Relaxed surfaces of TaHf2Mn3 (P-3m1)

Miller indices refer to the conventional cell with roughly a = 4.5 Å, c = 5.5 Å. A slab's termination, or an adsorbate's site, needn't be the most stable one. Unless it was free, the lattice is the bulk crystal's, which may come from another functional.

A (01-12) slab (10 Hf, 15 Mn and 5 Ta atoms, net moment 18.6 μB), relaxed in r2SCAN:
30
Lattice="4.391 0 0 0 9.3445 0 0 0 23.9186" pbc="T T F"
Hf 2.196 3.102 7.37
Hf 2.196 9.314 7.35
Mn 0 4.758 7.55
Ta 2.196 6.231 7.616
Mn 0 7.699 7.614
Mn 0 1.511 7.669
Mn 2.196 1.502 9.605
Mn 2.196 7.813 9.637
Mn 2.196 4.649 9.684
Hf 0 3.119 9.785
Ta 0 9.297 9.773
Hf 0 6.208 9.852
Mn 0 1.566 11.892
Hf 2.196 9.334 11.929
Ta 2.196 3.095 11.959
Mn 0 4.624 12.027
Hf 2.196 6.201 11.99
Mn 0 7.767 11.959
Hf 0 3.071 14.134
Ta 0 6.238 14.146
Hf 0 9.327 14.067
Mn 2.196 1.541 14.234
Mn 2.196 4.688 14.314
Mn 2.196 7.722 14.281
Mn 0 4.679 16.25
Mn 0 7.836 16.305
Ta 2.196 9.304 16.303
Mn 0 1.432 16.369
Hf 2.196 3.088 16.549
Hf 2.196 6.22 16.568

A (10-11) slab (8 Hf, 12 Mn and 4 Ta atoms, net moment 12.5 μB), relaxed in r2SCAN with the first 12 atoms held:
24
Lattice="4.391 0 0 2.1955 6.6286 0 0 0 25.9326" pbc="T T F"
Hf 4.391 0.06 10.62
Ta 2.196 2.265 10.617
Hf 4.391 4.471 10.615
Mn 4.391 2.239 12.146
Mn 2.196 0.111 12.203
Mn 2.196 4.489 12.175
Ta 4.391 0.084 13.732
Hf 2.196 2.29 13.729
Hf 4.391 4.507 13.735
Mn 2.196 0.057 15.261
Mn 4.391 2.307 15.289
Mn 2.196 4.557 15.318
Hf 4.391 0.007 7.508
Hf 2.196 2.299 7.527
Ta 4.391 4.464 7.703
Mn 2.196 0.055 8.926
Mn 2.196 4.448 8.947
Mn 4.391 2.286 8.955
Hf 4.391 0.105 16.801
Hf 2.196 2.322 16.809
Ta 4.391 4.531 16.758
Mn 2.196 0.058 18.629
Mn 4.391 2.369 18.627
Mn 2.196 4.528 18.569

A (11-20) slab (10 Hf, 15 Mn and 5 Ta atoms, net moment 18.5 μB), relaxed in r2SCAN:
30
Lattice="5.4293 0 0 0 7.6055 0 0 0 23.782" pbc="T T F"
Hf 1.809 2.571 7.378
Hf 3.621 5.034 7.378
Mn 2.715 0 7.512
Ta 0 0 7.57
Mn 4.546 2.478 7.56
Mn 0.883 5.127 7.56
Mn 0.857 1.266 9.606
Mn 2.715 3.803 9.582
Mn 4.572 6.339 9.606
Ta 0 3.803 9.739
Hf 3.598 1.284 9.762
Hf 1.832 6.321 9.762
Ta 0 0 11.891
Mn 2.715 0 11.891
Hf 1.79 2.543 11.891
Mn 4.576 2.537 11.891
Mn 0.853 5.068 11.891
Hf 3.64 5.063 11.891
Hf 3.598 1.284 14.02
Ta 0 3.803 14.043
Hf 1.832 6.321 14.02
Mn 0.857 1.266 14.176
Mn 2.715 3.803 14.2
Mn 4.572 6.339 14.176
Ta 0 0 16.212
Mn 4.546 2.478 16.223
Mn 0.883 5.127 16.223
Mn 2.715 0 16.27
Hf 1.809 2.571 16.404
Hf 3.621 5.034 16.404

A (0001) slab (8 Hf, 12 Mn and 4 Ta atoms, net moment 14.5 μB), relaxed in r2SCAN:
24
Lattice="4.391 0 0 0 7.6055 0 0 0 25.8585" pbc="T T F"
Mn 0 0.097 7.594
Hf 0 2.922 8.404
Hf 2.196 6.061 8.422
Mn 2.196 1.213 9.195
Mn 0 5.098 9.464
Ta 0 7.555 10.24
Ta 2.196 3.833 10.289
Mn 0 2.524 10.962
Mn 2.196 6.361 11.016
Hf 2.196 1.273 12.033
Hf 0 5.062 12.071
Mn 0 0.012 12.923
Mn 2.196 3.791 12.936
Hf 0 2.53 13.825
Hf 2.196 6.346 13.788
Mn 0 5.047 14.843
Mn 2.196 1.279 14.896
Ta 2.196 3.853 15.619
Ta 0 7.576 15.57
Mn 2.196 6.31 16.395
Mn 0 2.59 16.663
Hf 0 5.347 17.437
Hf 2.196 0.88 17.454
Mn 2.196 3.706 18.264
